Relaxed surfaces of Ti2O3 (Immm)

Miller indices refer to the conventional cell with roughly a = 3.1 Å, b = 3.8 Å, c = 9.6 Å. A slab's termination, or an adsorbate's site, needn't be the most stable one. Unless it was free, the lattice is the bulk crystal's, which may come from another functional.

A (103) slab with CO added as an adsorbate (CO97Ti64), relaxed in r2SCAN+U with the first 40 atoms held:
162
Lattice="7.6704 0 0 0 26.5741 0 0 0 21.7259" pbc="T T F"
O 0.007 6.032 5.943
O 5.758 12.677 5.944
O 3.841 19.318 5.944
O 1.923 25.961 5.946
O 3.824 5.88 5.968
O 1.904 12.521 5.971
O 7.656 19.165 5.97
O 5.742 25.811 5.965
Ti 1.913 1.498 6.259
Ti 5.749 1.48 6.252
O 1.896 3.438 6.339
Ti 3.831 8.123 6.256
Ti 7.665 8.143 6.258
O 7.649 10.079 6.337
Ti 1.913 14.768 6.254
Ti 5.748 14.786 6.257
O 5.73 16.723 6.336
Ti 3.832 21.429 6.257
Ti 7.668 21.41 6.255
O 3.814 23.366 6.336
O 3.882 1.054 6.444
O 7.622 1.064 6.45
O 5.787 3.513 6.376
Ti 1.927 5.536 6.372
Ti 5.74 5.542 6.374
O 1.965 7.695 6.446
O 5.702 7.705 6.449
O 3.87 10.156 6.381
Ti 0.008 12.18 6.371
Ti 3.818 12.186 6.377
O 0.046 14.342 6.446
O 1.95 16.798 6.376
Ti 1.902 18.828 6.374
Ti 5.759 18.822 6.37
O 1.866 20.991 6.445
O 5.799 20.983 6.447
O 0.019 23.443 6.38
Ti 3.849 25.467 6.371
Ti 7.658 25.474 6.375
O 3.784 14.349 6.451
O 5.75 1.349 8.32
O 1.917 1.351 8.289
O 0 7.996 8.289
O 3.833 7.997 8.328
O 1.914 14.638 8.324
O 5.752 14.643 8.289
O 3.834 21.28 8.288
O 7.667 21.28 8.326
Ti 1.917 3.522 8.384
Ti 5.748 3.529 8.372
Ti 0 10.168 8.383
Ti 3.832 10.176 8.374
Ti 1.914 16.818 8.371
Ti 5.753 16.813 8.381
Ti 3.832 23.458 8.379
Ti 7.668 23.467 8.371
O 3.825 25.525 8.448
O 1.902 5.599 8.465
O 5.765 5.613 8.473
O 7.653 12.245 8.463
O 3.847 12.259 8.474
O 1.929 18.9 8.473
O 5.736 18.888 8.464
O 0.009 25.54 8.46
Ti 3.84 1.022 8.629
Ti 7.661 1.027 8.627
Ti 1.922 7.668 8.629
Ti 5.744 7.672 8.628
Ti 0.003 14.313 8.63
Ti 3.827 14.318 8.629
Ti 1.908 20.962 8.626
Ti 5.757 20.958 8.625
O 0.003 3.151 8.716
O 3.83 3.153 8.7
O 1.913 9.797 8.697
O 5.756 9.795 8.714
O 3.837 16.442 8.716
O 7.666 16.444 8.699
O 1.919 23.08 8.711
O 5.746 23.079 8.704
O 1.913 3.488 10.519
O 5.755 3.492 10.528
O 3.837 10.139 10.532
O 7.666 10.141 10.515
O 1.92 16.783 10.53
O 5.748 16.789 10.513
O 3.832 23.413 10.514
O 7.667 23.411 10.531
Ti 1.923 5.611 10.601
Ti 5.747 5.617 10.599
Ti 0.006 12.26 10.6
Ti 3.828 12.264 10.599
Ti 1.912 18.91 10.593
Ti 5.759 18.91 10.595
Ti 0.01 25.549 10.607
Ti 3.819 25.545 10.608
O 3.83 1.034 10.754
O 7.666 1.047 10.764
Ti 7.665 3.117 10.847
O 1.902 7.674 10.755
O 5.768 7.69 10.765
Ti 5.75 9.763 10.845
O 3.849 14.338 10.765
O 7.655 14.325 10.755
Ti 3.833 16.412 10.845
O 1.929 20.976 10.763
O 5.737 20.975 10.76
Ti 1.912 23.061 10.84
Ti 5.751 23.055 10.837
Ti 3.836 3.111 10.858
O 3.835 5.296 10.906
O 7.67 5.289 10.943
Ti 1.919 9.754 10.854
O 1.918 11.94 10.901
O 5.751 11.94 10.939
Ti 0.001 16.406 10.855
O 0 18.592 10.905
O 3.834 18.587 10.94
O 1.914 25.202 10.923
O 5.75 25.213 10.91
O 0.017 25.54 12.709
O 3.81 25.529 12.706
O 1.967 5.572 12.784
O 5.704 5.589 12.781
O 1.88 9.775 12.848
O 0.05 12.233 12.778
O 3.784 12.24 12.784
O 7.631 16.43 12.85
O 1.868 18.891 12.787
O 5.801 18.897 12.779
Ti 1.905 21.045 12.846
Ti 5.765 21.054 12.848
Ti 3.818 1.08 12.851
Ti 7.662 1.081 12.853
O 3.85 3.118 12.854
O 7.667 3.197 12.894
Ti 1.929 7.74 12.853
Ti 5.741 7.745 12.856
O 5.773 9.855 12.89
Ti 0.01 14.392 12.852
Ti 3.822 14.398 12.856
O 3.857 16.508 12.891
O 1.942 23.138 12.88
O 5.727 23.132 12.88
Ti 7.668 5.133 12.973
Ti 3.836 5.153 12.975
Ti 1.918 11.803 12.97
Ti 5.754 11.788 12.97
Ti 3.839 18.44 12.969
Ti 0 18.458 12.97
Ti 1.915 25.054 13.048
Ti 5.749 25.075 12.957
O 0.002 20.724 13.246
O 5.761 0.625 13.287
O 1.905 0.664 13.285
O 7.662 7.252 13.284
O 3.844 7.409 13.254
O 5.744 13.904 13.282
O 1.927 14.063 13.254
O 3.833 20.567 13.274
C 1.903 24.959 15.242
O 1.902 24.926 16.378

A (103) slab with CO added as an adsorbate (CO97Ti64), relaxed in r2SCAN+U with the first 40 atoms held:
162
Lattice="7.6704 0 0 0 26.5741 0 0 0 21.7259" pbc="T T F"
O 0.007 6.032 5.943
O 5.758 12.677 5.944
O 3.841 19.318 5.944
O 1.923 25.961 5.946
O 3.824 5.88 5.968
O 1.904 12.521 5.971
O 7.656 19.165 5.97
O 5.742 25.811 5.965
Ti 1.913 1.498 6.259
Ti 5.749 1.48 6.252
O 1.896 3.438 6.339
Ti 3.831 8.123 6.256
Ti 7.665 8.143 6.258
O 7.649 10.079 6.337
Ti 1.913 14.768 6.254
Ti 5.748 14.786 6.257
O 5.73 16.723 6.336
Ti 3.832 21.429 6.257
Ti 7.668 21.41 6.255
O 3.814 23.366 6.336
O 3.882 1.054 6.444
O 7.622 1.064 6.45
O 5.787 3.513 6.376
Ti 1.927 5.536 6.372
Ti 5.74 5.542 6.374
O 1.965 7.695 6.446
O 5.702 7.705 6.449
O 3.87 10.156 6.381
Ti 0.008 12.18 6.371
Ti 3.818 12.186 6.377
O 0.046 14.342 6.446
O 1.95 16.798 6.376
Ti 1.902 18.828 6.374
Ti 5.759 18.822 6.37
O 1.866 20.991 6.445
O 5.799 20.983 6.447
O 0.019 23.443 6.38
Ti 3.849 25.467 6.371
Ti 7.658 25.474 6.375
O 3.784 14.349 6.451
O 1.917 1.351 8.29
O 5.75 1.352 8.32
O -0.001 7.996 8.289
O 3.832 7.996 8.327
O 1.914 14.634 8.323
O 5.752 14.64 8.288
O 3.835 21.282 8.288
O 7.667 21.282 8.326
Ti 1.917 3.525 8.382
Ti 5.749 3.533 8.37
Ti 3.832 10.177 8.374
Ti 7.669 10.169 8.383
Ti 1.913 16.815 8.371
Ti 5.752 16.81 8.381
Ti 0.001 23.463 8.373
Ti 3.83 23.455 8.382
O 1.902 5.599 8.464
O 5.765 5.614 8.471
O 7.65 12.242 8.461
O 3.849 12.256 8.473
O 1.929 18.897 8.471
O 5.736 18.887 8.463
O 0.004 25.544 8.472
O 3.829 25.53 8.462
Ti 3.841 1.026 8.629
Ti 7.661 1.031 8.628
Ti 1.922 7.671 8.629
Ti 5.744 7.678 8.629
Ti 0.003 14.31 8.629
Ti 3.827 14.315 8.628
Ti 1.909 20.958 8.628
Ti 5.757 20.957 8.626
O 0.003 3.153 8.715
O 3.83 3.154 8.698
O 1.913 9.797 8.697
O 5.755 9.796 8.717
O 3.837 16.438 8.714
O 7.665 16.44 8.698
O 1.92 23.083 8.701
O 5.747 23.081 8.707
O 1.914 3.49 10.518
O 5.755 3.497 10.522
O 3.836 10.135 10.533
O 7.665 10.138 10.514
O 1.918 16.772 10.529
O 5.747 16.783 10.512
O 3.838 23.425 10.513
O 7.664 23.423 10.531
Ti 1.922 5.616 10.598
Ti 5.746 5.623 10.594
Ti 3.84 12.259 10.604
Ti 7.665 12.255 10.605
Ti 1.91 18.899 10.597
Ti 5.758 18.904 10.597
Ti 0.005 25.549 10.598
Ti 3.825 25.545 10.599
O 3.839 1.033 10.754
O 7.662 1.046 10.764
Ti 7.664 3.122 10.844
O 1.901 7.675 10.756
O 5.768 7.693 10.764
O 3.85 14.332 10.765
O 7.655 14.319 10.754
Ti 3.833 16.405 10.844
O 1.93 20.96 10.756
O 5.736 20.976 10.761
Ti 5.752 23.049 10.843
Ti 3.837 3.115 10.854
O 3.834 5.299 10.904
O 7.669 5.293 10.94
Ti 1.918 9.759 10.851
Ti 5.75 9.777 10.853
O 1.918 11.938 10.902
Ti 0 16.399 10.854
O 3.834 18.577 10.939
O 7.668 18.582 10.904
Ti 1.913 23.041 10.853
O 1.915 25.221 10.901
O 5.752 25.225 10.935
O 5.75 11.932 10.968
O 3.87 3.133 12.85
O 1.966 5.576 12.784
O 5.703 5.597 12.775
Ti 5.738 7.747 12.849
O 1.874 9.776 12.849
O 0.038 12.218 12.762
O 3.798 12.225 12.773
Ti 0.015 14.385 12.847
O 7.628 16.414 12.849
O 1.867 18.859 12.787
O 5.8 18.881 12.772
O 1.954 23.06 12.848
O 0.048 25.521 12.782
O 3.783 25.514 12.776
Ti 0.009 1.108 12.855
Ti 3.819 1.102 12.851
O 7.648 3.208 12.89
Ti 1.927 7.748 12.852
O 5.772 9.853 12.894
Ti 3.826 14.392 12.852
O 3.858 16.491 12.89
Ti 1.904 21.03 12.852
Ti 5.764 21.036 12.853
O 5.731 23.14 12.887
Ti 7.665 5.146 12.97
Ti 3.834 5.163 12.972
Ti 1.922 11.803 12.968
Ti -0.001 18.447 12.972
Ti 3.838 18.43 12.969
Ti 1.914 25.091 12.97
Ti 5.749 25.076 12.967
Ti 5.758 11.787 13.055
O 5.759 0.612 13.279
O 1.905 0.766 13.257
O 7.659 7.255 13.282
O 3.843 7.415 13.253
O 5.745 13.901 13.271
O 1.929 14.038 13.251
O 3.843 20.539 13.282
O 7.66 20.695 13.254
C 5.78 11.375 15.218
O 5.808 11.033 16.299

A (103) slab with CO added as an adsorbate (CO97Ti64), relaxed in r2SCAN+U with the first 40 atoms held:
162
Lattice="7.6704 0 0 0 26.5741 0 0 0 21.7259" pbc="T T F"
O 0.007 6.032 5.943
O 5.758 12.677 5.944
O 3.841 19.318 5.944
O 1.923 25.961 5.946
O 3.824 5.88 5.968
O 1.904 12.521 5.971
O 7.656 19.165 5.97
O 5.742 25.811 5.965
Ti 1.913 1.498 6.259
Ti 5.749 1.48 6.252
O 1.896 3.438 6.339
Ti 3.831 8.123 6.256
Ti 7.665 8.143 6.258
O 7.649 10.079 6.337
Ti 1.913 14.768 6.254
Ti 5.748 14.786 6.257
O 5.73 16.723 6.336
Ti 3.832 21.429 6.257
Ti 7.668 21.41 6.255
O 3.814 23.366 6.336
O 3.882 1.054 6.444
O 7.622 1.064 6.45
O 5.787 3.513 6.376
Ti 1.927 5.536 6.372
Ti 5.74 5.542 6.374
O 1.965 7.695 6.446
O 5.702 7.705 6.449
O 3.87 10.156 6.381
Ti 0.008 12.18 6.371
Ti 3.818 12.186 6.377
O 0.046 14.342 6.446
O 1.95 16.798 6.376
Ti 1.902 18.828 6.374
Ti 5.759 18.822 6.37
O 1.866 20.991 6.445
O 5.799 20.983 6.447
O 0.019 23.443 6.38
Ti 3.849 25.467 6.371
Ti 7.658 25.474 6.375
O 3.784 14.349 6.451
O 1.918 1.349 8.29
O 5.75 1.349 8.32
O -0.001 7.993 8.29
O 3.832 7.995 8.327
O 1.914 14.636 8.324
O 5.752 14.642 8.288
O 3.834 21.284 8.288
O 7.667 21.284 8.327
Ti 1.915 3.527 8.381
Ti 5.752 3.535 8.368
Ti -0.001 10.166 8.384
Ti 3.831 10.174 8.375
Ti 1.913 16.816 8.372
Ti 5.752 16.812 8.382
Ti 0.001 23.464 8.373
Ti 3.829 23.457 8.382
O 1.905 5.595 8.453
O 5.763 5.609 8.459
O 7.652 12.242 8.464
O 3.847 12.257 8.474
O 1.929 18.899 8.472
O 5.736 18.89 8.463
O 0.003 25.544 8.473
O 3.829 25.532 8.463
Ti 3.841 1.029 8.627
Ti 7.661 1.032 8.627
Ti 1.922 7.664 8.628
Ti 5.744 7.67 8.625
Ti 0.003 14.311 8.631
Ti 3.826 14.317 8.63
Ti 1.909 20.959 8.628
Ti 5.757 20.958 8.627
O 0.003 3.151 8.711
O 3.83 3.152 8.706
O 1.912 9.794 8.698
O 5.756 9.793 8.714
O 3.837 16.44 8.715
O 7.665 16.442 8.698
O 1.92 23.085 8.703
O 5.747 23.083 8.709
O 1.917 3.477 10.519
O 5.751 3.483 10.524
O 3.837 10.136 10.531
O 7.665 10.135 10.518
O 1.918 16.775 10.53
O 5.747 16.787 10.512
O 3.838 23.435 10.514
O 7.665 23.427 10.533
Ti 1.928 5.613 10.609
Ti 5.741 5.621 10.604
Ti 0.005 12.255 10.602
Ti 3.827 12.26 10.601
Ti 1.91 18.903 10.598
Ti 5.757 18.907 10.598
Ti 0.005 25.554 10.597
Ti 3.826 25.554 10.597
O 3.841 1.047 10.76
O 7.661 1.044 10.764
Ti 3.838 3.131 10.84
Ti 7.665 3.123 10.839
O 1.91 7.675 10.754
O 5.76 7.692 10.764
Ti 5.748 9.761 10.846
O 3.85 14.333 10.766
O 7.653 14.319 10.755
Ti 3.832 16.406 10.846
O 1.931 20.966 10.757
O 5.735 20.981 10.761
Ti 5.752 23.055 10.843
O 3.835 5.275 10.926
O 7.669 5.279 10.917
Ti 1.919 9.752 10.856
O 1.916 11.936 10.902
O 5.75 11.934 10.942
Ti -0.001 16.4 10.855
O 3.834 18.581 10.939
O 7.668 18.587 10.903
Ti 1.914 23.046 10.853
O 1.916 25.23 10.903
O 5.751 25.233 10.937
O 1.937 5.589 12.714
O 5.733 5.612 12.707
Ti 3.821 1.117 12.846
O 0.048 12.217 12.782
O 3.782 12.23 12.784
O 7.623 16.417 12.849
O 1.866 18.865 12.788
O 5.8 18.887 12.772
O 1.96 23.071 12.849
O 0.049 25.534 12.789
O 3.784 25.542 12.775
Ti 0.01 1.122 12.851
O 3.855 3.203 12.882
O 7.641 3.199 12.883
Ti 1.919 7.714 12.85
Ti 5.752 7.721 12.852
O 1.907 9.758 12.85
O 5.755 9.84 12.894
Ti 0.007 14.382 12.853
Ti 3.821 14.388 12.858
O 3.859 16.496 12.89
Ti 1.904 21.035 12.853
Ti 5.763 21.039 12.853
O 5.727 23.151 12.888
Ti 3.838 5.129 13.05
Ti 7.667 5.137 12.961
Ti 1.916 11.79 12.972
Ti 5.75 11.776 12.973
Ti 0 18.446 12.971
Ti 3.838 18.431 12.97
Ti 1.914 25.099 12.969
Ti 5.748 25.084 12.967
O 1.918 0.791 13.248
O 5.749 0.636 13.273
O 3.842 7.295 13.283
O 7.662 7.266 13.288
O 5.741 13.892 13.284
O 1.924 14.052 13.253
O 3.843 20.545 13.282
O 7.66 20.705 13.251
C 3.817 4.907 15.23
O 3.804 4.75 16.356

A (103) slab with H2O added as an adsorbate (H2O97Ti64), relaxed in r2SCAN+U with the first 40 atoms held:
163
Lattice="7.6704 0 0 0 26.5741 0 0 0 21.7259" pbc="T T F"
O 0.007 6.032 5.943
O 5.758 12.677 5.944
O 3.841 19.318 5.944
O 1.923 25.961 5.946
O 3.824 5.88 5.968
O 1.904 12.521 5.971
O 7.656 19.165 5.97
O 5.742 25.811 5.965
Ti 1.913 1.498 6.259
Ti 5.749 1.48 6.252
O 1.896 3.438 6.339
Ti 3.831 8.123 6.256
Ti 7.665 8.143 6.258
O 7.649 10.079 6.337
Ti 1.913 14.768 6.254
Ti 5.748 14.786 6.257
O 5.73 16.723 6.336
Ti 3.832 21.429 6.257
Ti 7.668 21.41 6.255
O 3.814 23.366 6.336
O 3.882 1.054 6.444
O 7.622 1.064 6.45
O 5.787 3.513 6.376
Ti 1.927 5.536 6.372
Ti 5.74 5.542 6.374
O 1.965 7.695 6.446
O 5.702 7.705 6.449
O 3.87 10.156 6.381
Ti 0.008 12.18 6.371
Ti 3.818 12.186 6.377
O 0.046 14.342 6.446
O 1.95 16.798 6.376
Ti 1.902 18.828 6.374
Ti 5.759 18.822 6.37
O 1.866 20.991 6.445
O 5.799 20.983 6.447
O 0.019 23.443 6.38
Ti 3.849 25.467 6.371
Ti 7.658 25.474 6.375
O 3.784 14.349 6.451
O 1.917 1.35 8.29
O 5.75 1.35 8.32
O -0.001 7.996 8.288
O 3.832 7.996 8.327
O 1.914 14.636 8.323
O 5.752 14.641 8.288
O 3.834 21.282 8.288
O 7.667 21.282 8.326
Ti 1.918 3.525 8.386
Ti 5.748 3.534 8.373
Ti -0.001 10.168 8.382
Ti 3.831 10.175 8.373
Ti 1.913 16.816 8.371
Ti 5.752 16.811 8.381
Ti 0 23.463 8.373
Ti 3.829 23.454 8.381
O 1.9 5.597 8.46
O 5.768 5.612 8.465
O 7.652 12.244 8.462
O 3.847 12.258 8.473
O 1.929 18.898 8.471
O 5.736 18.888 8.462
O 0.003 25.544 8.473
O 3.829 25.529 8.461
Ti 3.841 1.028 8.628
Ti 7.661 1.033 8.629
Ti 1.921 7.667 8.628
Ti 5.744 7.671 8.626
Ti 0.003 14.312 8.629
Ti 3.827 14.317 8.628
Ti 1.909 20.958 8.627
Ti 5.757 20.957 8.626
O 0.004 3.151 8.718
O 3.83 3.154 8.708
O 1.913 9.797 8.697
O 5.755 9.795 8.713
O 3.837 16.44 8.714
O 7.665 16.442 8.698
O 1.919 23.082 8.701
O 5.747 23.081 8.707
O 1.917 3.483 10.526
O 5.754 3.49 10.528
O 3.836 10.138 10.531
O 7.665 10.141 10.513
O 1.918 16.773 10.529
O 5.747 16.784 10.511
O 3.837 23.423 10.512
O 7.664 23.421 10.531
Ti 1.934 5.615 10.602
Ti 5.735 5.621 10.602
Ti 0.005 12.259 10.599
Ti 3.828 12.263 10.598
Ti 1.91 18.899 10.596
Ti 5.757 18.904 10.596
Ti 0.004 25.55 10.596
Ti 3.824 25.54 10.595
O 3.839 1.032 10.752
O 7.659 1.044 10.769
Ti 7.663 3.125 10.848
O 1.898 7.678 10.753
O 5.773 7.695 10.76
Ti 5.75 9.765 10.843
O 3.85 14.334 10.764
O 7.654 14.321 10.754
Ti 3.833 16.406 10.844
O 1.93 20.96 10.756
O 5.735 20.975 10.76
Ti 5.752 23.048 10.841
Ti 3.838 3.119 10.865
O 0 5.288 10.932
O 3.834 5.299 10.897
Ti 1.918 9.757 10.852
O 1.917 11.94 10.899
O 5.75 11.94 10.937
Ti 0 16.401 10.854
O 3.834 18.578 10.938
O 7.668 18.584 10.903
Ti 1.912 23.039 10.852
O 1.913 25.221 10.901
O 5.751 25.223 10.936
Ti 3.812 1.065 12.837
O 1.965 5.587 12.764
O 5.708 5.603 12.75
Ti 1.928 7.751 12.849
Ti 5.74 7.752 12.848
O 1.876 9.779 12.847
O 0.048 12.23 12.776
O 3.784 12.236 12.782
O 7.622 16.419 12.849
O 1.866 18.858 12.787
O 5.799 18.882 12.77
O 1.956 23.055 12.849
O 0.046 25.52 12.783
O 3.782 25.498 12.772
Ti 0.006 1.108 12.857
O 3.888 3.109 12.879
O 7.642 3.208 12.898
O 5.774 9.856 12.889
Ti 0.011 14.389 12.851
Ti 3.825 14.395 12.856
O 3.86 16.494 12.889
Ti 1.904 21.026 12.852
Ti 5.763 21.032 12.852
O 5.732 23.134 12.887
Ti 3.828 5.196 13.038
Ti 7.67 5.155 12.959
Ti 1.917 11.808 12.97
Ti 5.754 11.789 12.969
Ti -0.001 18.446 12.971
Ti 3.838 18.43 12.969
Ti 1.906 25.079 12.969
Ti 5.75 25.067 12.968
O 3.842 7.424 13.247
O 5.755 0.603 13.291
O 1.905 0.756 13.261
O 7.661 7.256 13.286
O 5.742 13.9 13.284
O 1.926 14.057 13.256
O 3.843 20.538 13.283
O 7.66 20.695 13.255
H 4.13 3.564 14.56
O 4.02 4.4 15.091
H 4.819 4.538 15.605

A (103) slab with H2O added as an adsorbate (H2O97Ti64), relaxed in r2SCAN+U with the first 40 atoms held:
163
Lattice="7.6704 0 0 0 26.5741 0 0 0 21.7259" pbc="T T F"
O 0.007 6.032 5.943
O 5.758 12.677 5.944
O 3.841 19.318 5.944
O 1.923 25.961 5.946
O 3.824 5.88 5.968
O 1.904 12.521 5.971
O 7.656 19.165 5.97
O 5.742 25.811 5.965
Ti 1.913 1.498 6.259
Ti 5.749 1.48 6.252
O 1.896 3.438 6.339
Ti 3.831 8.123 6.256
Ti 7.665 8.143 6.258
O 7.649 10.079 6.337
Ti 1.913 14.768 6.254
Ti 5.748 14.786 6.257
O 5.73 16.723 6.336
Ti 3.832 21.429 6.257
Ti 7.668 21.41 6.255
O 3.814 23.366 6.336
O 3.882 1.054 6.444
O 7.622 1.064 6.45
O 5.787 3.513 6.376
Ti 1.927 5.536 6.372
Ti 5.74 5.542 6.374
O 1.965 7.695 6.446
O 5.702 7.705 6.449
O 3.87 10.156 6.381
Ti 0.008 12.18 6.371
Ti 3.818 12.186 6.377
O 0.046 14.342 6.446
O 1.95 16.798 6.376
Ti 1.902 18.828 6.374
Ti 5.759 18.822 6.37
O 1.866 20.991 6.445
O 5.799 20.983 6.447
O 0.019 23.443 6.38
Ti 3.849 25.467 6.371
Ti 7.658 25.474 6.375
O 3.784 14.349 6.451
O 5.75 1.35 8.32
O 1.917 1.35 8.29
O 0 7.995 8.289
O 3.833 7.995 8.327
O 1.914 14.637 8.322
O 5.751 14.641 8.288
O 3.834 21.282 8.288
O 7.667 21.283 8.326
Ti 1.917 3.524 8.382
Ti 5.749 3.53 8.369
Ti 3.833 10.177 8.376
Ti 7.669 10.17 8.386
Ti 1.912 16.816 8.37
Ti 5.752 16.812 8.38
Ti 0.001 23.463 8.373
Ti 3.829 23.455 8.382
O 1.902 5.598 8.464
O 5.765 5.612 8.47
O 7.653 12.243 8.466
O 3.847 12.257 8.474
O 1.928 18.899 8.47
O 5.736 18.888 8.462
O 0.004 25.544 8.472
O 3.829 25.529 8.461
Ti 3.841 1.025 8.629
Ti 7.661 1.03 8.628
Ti 1.922 7.671 8.629
Ti 5.745 7.676 8.626
Ti 0.003 14.311 8.63
Ti 3.826 14.317 8.628
Ti 1.909 20.959 8.627
Ti 5.757 20.958 8.625
O 0.003 3.151 8.714
O 3.83 3.153 8.698
O 1.913 9.795 8.7
O 5.756 9.796 8.715
O 3.837 16.44 8.713
O 7.665 16.442 8.697
O 1.919 23.083 8.701
O 5.747 23.081 8.707
O 1.914 3.487 10.518
O 5.756 3.49 10.522
O 3.837 10.134 10.536
O 7.666 10.137 10.517
O 1.918 16.777 10.528
O 5.746 16.787 10.51
O 3.838 23.425 10.513
O 7.664 23.422 10.53
Ti 1.922 5.612 10.596
Ti 5.746 5.613 10.591
Ti 3.84 12.262 10.604
Ti 7.665 12.255 10.611
Ti 1.909 18.903 10.595
Ti 5.756 18.907 10.595
Ti 0.006 25.548 10.597
Ti 3.825 25.544 10.598
O 3.839 1.031 10.753
O 7.662 1.043 10.764
Ti 7.665 3.117 10.844
O 1.902 7.673 10.758
O 5.768 7.684 10.758
O 3.841 14.337 10.761
O 7.661 14.321 10.753
Ti 3.831 16.411 10.842
O 1.929 20.963 10.755
O 5.736 20.978 10.76
Ti 5.752 23.051 10.842
Ti 3.837 3.111 10.853
O -0.001 5.288 10.939
O 3.834 5.294 10.902
Ti 1.918 9.759 10.857
Ti 5.75 9.764 10.857
O 1.918 11.939 10.904
Ti 7.669 16.404 10.853
O 3.833 18.583 10.935
O 7.667 18.587 10.901
Ti 1.913 23.042 10.853
O 1.915 25.221 10.901
O 5.752 25.225 10.934
O 5.752 11.934 10.954
O 3.87 3.126 12.85
O 1.966 5.571 12.782
O 5.704 5.578 12.772
Ti 5.739 7.718 12.838
O 0.051 12.23 12.799
O 3.786 12.255 12.786
Ti 0.015 14.4 12.845
Ti 3.814 14.414 12.849
O 7.625 16.425 12.847
O 1.865 18.866 12.785
O 5.798 18.888 12.769
O 1.954 23.062 12.848
O 0.048 25.52 12.781
O 3.784 25.512 12.776
Ti 0.009 1.104 12.855
Ti 3.819 1.097 12.851
O 7.651 3.201 12.89
Ti 1.931 7.742 12.852
O 1.879 9.774 12.857
O 5.791 9.822 12.887
O 3.853 16.505 12.888
Ti 1.901 21.035 12.851
Ti 5.762 21.041 12.851
O 5.731 23.141 12.887
Ti 7.668 5.136 12.969
Ti 3.831 5.152 12.971
Ti 1.922 11.814 12.966
Ti 5.743 11.845 13.037
Ti 3.836 18.441 12.966
Ti 7.668 18.456 12.97
Ti 1.914 25.092 12.971
Ti 5.749 25.076 12.967
O 5.759 0.61 13.281
O 1.905 0.763 13.259
O 7.661 7.243 13.294
O 3.842 7.399 13.26
O 5.737 13.933 13.254
O 1.922 14.066 13.258
O 3.842 20.545 13.282
O 7.659 20.701 13.255
H 5.919 10.244 14.679
O 5.849 11.102 15.16
H 6.691 11.23 15.606
